Relaxed surfaces of PbCa3Se4 (R-3m)

Miller indices refer to the conventional cell with roughly a = 4.2 Å, c = 41.3 Å. A slab's termination, or an adsorbate's site, needn't be the most stable one. Unless it was free, the lattice is the bulk crystal's, which may come from another functional.

A (01-18) slab (12 Ca, 4 Pb and 16 Se atoms), relaxed in r2SCAN+rVV10:
32
Lattice="4.2127 0 0 0 16.949 0 0 0 24.1404" pbc="T T F"
Se 0 4.21 7.49
Se 0 0.062 7.595
Pb 2.106 6.56 7.62
Se 0 8.77 7.582
Se 0 12.887 7.612
Ca 2.106 2.14 7.664
Ca 2.106 10.827 7.728
Ca 2.106 14.956 7.75
Pb 0 4.298 10.419
Se 2.106 2.125 10.536
Se 2.106 6.618 10.507
Ca 0 8.699 10.512
Ca 0 0.079 10.578
Se 2.106 10.785 10.611
Ca 0 12.866 10.583
Se 2.106 14.956 10.654
Se 0 8.667 13.486
Se 0 12.838 13.53
Se 0 0.056 13.634
Se 0 4.549 13.604
Ca 2.106 6.595 13.563
Ca 2.106 10.756 13.558
Ca 2.106 14.923 13.629
Pb 2.106 2.376 13.721
Ca 0 8.667 16.391
Ca 0 12.796 16.412
Pb 0 0.114 16.52
Ca 0 4.534 16.476
Se 2.106 6.612 16.545
Se 2.106 10.735 16.529
Se 2.106 14.853 16.558
Se 2.106 2.464 16.651

A (0 1 -1 11) slab (24 Ca, 8 Pb and 32 Se atoms), relaxed in r2SCAN+rVV10:
64
Lattice="8.4255 0 0 2.1064 19.2761 0 0 0 25.5271" pbc="T T F"
Pb 8.424 0.608 7.539
Se 2.044 2.416 7.833
Se 6.381 2.417 7.838
Ca 4.212 4.332 8.304
Ca 8.426 4.387 8.344
Se 2.125 6.411 8.566
Se 6.301 6.413 8.558
Ca 4.212 8.383 9.067
Ca 8.426 8.376 9.059
Se 2.104 10.434 9.281
Se 6.321 10.438 9.304
Ca 4.206 12.428 9.675
Ca 8.433 12.428 9.676
Se 2.107 14.455 9.737
Se 6.319 14.481 9.709
Pb 4.293 16.696 10.063
Pb 8.345 16.696 10.063
Se 2.106 18.974 10.324
Se 6.32 18.873 10.425
Ca 2.139 1.722 10.668
Ca 6.286 1.724 10.671
Se 4.21 3.786 11.131
Se 8.429 3.782 11.165
Ca 2.103 5.836 11.484
Ca 6.323 5.834 11.48
Se 4.214 7.884 11.912
Se 8.424 7.885 11.905
Ca 2.107 9.909 12.227
Ca 6.319 9.889 12.228
Se 4.231 11.976 12.587
Se 8.407 11.976 12.589
Pb 2.106 14.223 12.714
Pb 6.319 14.202 12.813
Se 4.194 16.449 12.94
Se 8.444 16.449 12.938
Ca 2.107 18.536 13.299
Ca 6.319 18.515 13.3
Se 2.105 1.265 13.615
Se 6.32 1.263 13.622
Ca 4.216 3.312 14.044
Ca 8.422 3.315 14.047
Se 2.109 5.362 14.396
Se 6.316 5.366 14.362
Ca 4.18 7.426 14.86
Ca 8.458 7.425 14.856
Se 2.105 9.552 15.102
Se 6.32 9.451 15.203
Pb 4.132 11.729 15.464
Pb 8.506 11.728 15.465
Se 2.107 13.944 15.818
Se 6.318 13.97 15.791
Ca 4.22 15.997 15.852
Ca 8.418 15.996 15.851
Se 2.104 17.987 16.223
Se 6.321 17.991 16.246
Ca 2.107 0.765 16.46
Ca 6.318 0.772 16.468
Se 4.194 2.737 16.961
Se 8.444 2.735 16.969
Ca 2.107 4.816 17.224
Ca 6.319 4.761 17.184
Se 4.275 6.732 17.694
Se 8.364 6.731 17.689
Pb 6.32 8.541 17.988

A (01-15) slab (24 Ca, 8 Pb and 32 Se atoms), relaxed in r2SCAN+rVV10:
64
Lattice="8.4255 0 0 2.1064 15.1522 0 0 0 28.3867" pbc="T T F"
Pb 2.106 14.625 7.51
Se 4.149 12.803 7.847
Se 8.49 12.801 7.847
Ca 6.318 10.864 8.418
Ca 2.108 10.832 8.478
Se 4.229 8.816 8.769
Se 8.409 8.818 8.768
Ca 2.101 6.854 9.331
Ca 6.324 6.85 9.339
Se 4.212 4.814 9.596
Se 8.426 4.791 9.6
Ca 2.139 2.835 10.118
Ca 6.286 2.834 10.116
Se 8.426 0.761 10.192
Se 4.212 0.794 10.388
Pb 4.287 13.694 10.7
Pb 8.351 13.693 10.7
Se 6.319 11.499 11.202
Se 2.106 11.501 11.265
Ca 4.206 9.467 11.692
Ca 8.432 9.468 11.694
Se 2.107 7.423 12.161
Se 6.319 7.432 12.172
Ca 4.214 5.382 12.529
Ca 8.424 5.382 12.525
Se 2.094 3.332 12.957
Se 6.332 3.328 12.953
Ca 8.425 1.25 13.318
Ca 4.213 1.255 13.304
Se 4.203 14.424 13.793
Se 8.436 14.423 13.793
Pb 2.107 12.222 14.165
Pb 6.319 12.227 14.221
Se 4.223 10.024 14.594
Se 8.415 10.025 14.594
Ca 2.106 8.04 15.083
Ca 6.32 8.046 15.069
Se 4.225 5.964 15.43
Se 8.413 5.968 15.434
Ca 2.105 3.914 15.858
Ca 6.32 3.914 15.862
Se 4.212 1.873 16.226
Se 8.426 1.864 16.215
Ca 4.22 14.981 16.694
Ca 8.419 14.98 16.693
Se 6.319 12.947 17.122
Se 2.106 12.949 17.185
Pb 4.138 10.754 17.687
Pb 8.5 10.755 17.687
Se 2.107 8.502 17.999
Se 6.319 8.535 18.194
Ca 4.18 6.461 18.269
Ca 8.459 6.462 18.271
Se 2.107 4.482 18.791
Se 6.318 4.505 18.786
Ca 8.42 2.446 19.047
Ca 4.218 2.442 19.056
Se 2.09 0.48 19.618
Se 6.335 0.478 19.619
Ca 6.318 13.617 19.909
Ca 2.108 13.585 19.969
Se 4.277 11.645 20.54
Se 8.361 11.647 20.539
Pb 6.319 9.823 20.876

A (01-18) slab (18 Ca, 6 Pb and 24 Se atoms), relaxed in r2SCAN+rVV10 with the first 16 atoms held:
48
Lattice="4.2127 0 0 0 16.949 0 0 0 30.1152" pbc="T T F"
Se 0 0.058 13.485
Se 0 12.85 13.541
Ca 2.106 14.936 13.518
Pb 2.106 2.29 13.564
Se 0 4.521 13.643
Ca 2.106 6.592 13.61
Se 0 8.678 13.587
Ca 2.106 10.764 13.564
Se 2.106 10.756 16.528
Ca 0 12.842 16.506
Se 2.106 14.913 16.472
Pb 0 0.196 16.551
Se 2.106 2.427 16.63
Ca 0 4.498 16.597
Se 2.106 6.584 16.574
Ca 0 8.67 16.551
Se 0 0.064 7.539
Se 0 4.219 7.516
Ca 2.106 2.15 7.641
Se 0 8.758 7.635
Se 0 12.866 7.592
Pb 2.106 6.556 7.657
Ca 2.106 10.809 7.742
Ca 2.106 14.942 7.691
Ca 0 0.061 10.519
Se 2.106 2.128 10.512
Pb 0 4.32 10.461
Se 2.106 6.617 10.549
Ca 0 8.697 10.573
Se 2.106 10.775 10.629
Ca 0 12.856 10.573
Se 2.106 14.935 10.578
Se 0 4.5 19.537
Ca 2.106 6.578 19.542
Se 0 8.659 19.486
Ca 2.106 10.737 19.543
Se 0 0.358 19.603
Ca 2.106 2.425 19.596
Se 0 12.817 19.566
Pb 2.106 15.115 19.654
Ca 0 4.492 22.424
Ca 0 8.625 22.373
Ca 0 0.335 22.474
Se 2.106 6.568 22.523
Se 2.106 10.676 22.48
Pb 0 12.878 22.458
Se 2.106 2.421 22.576
Se 2.106 15.216 22.6
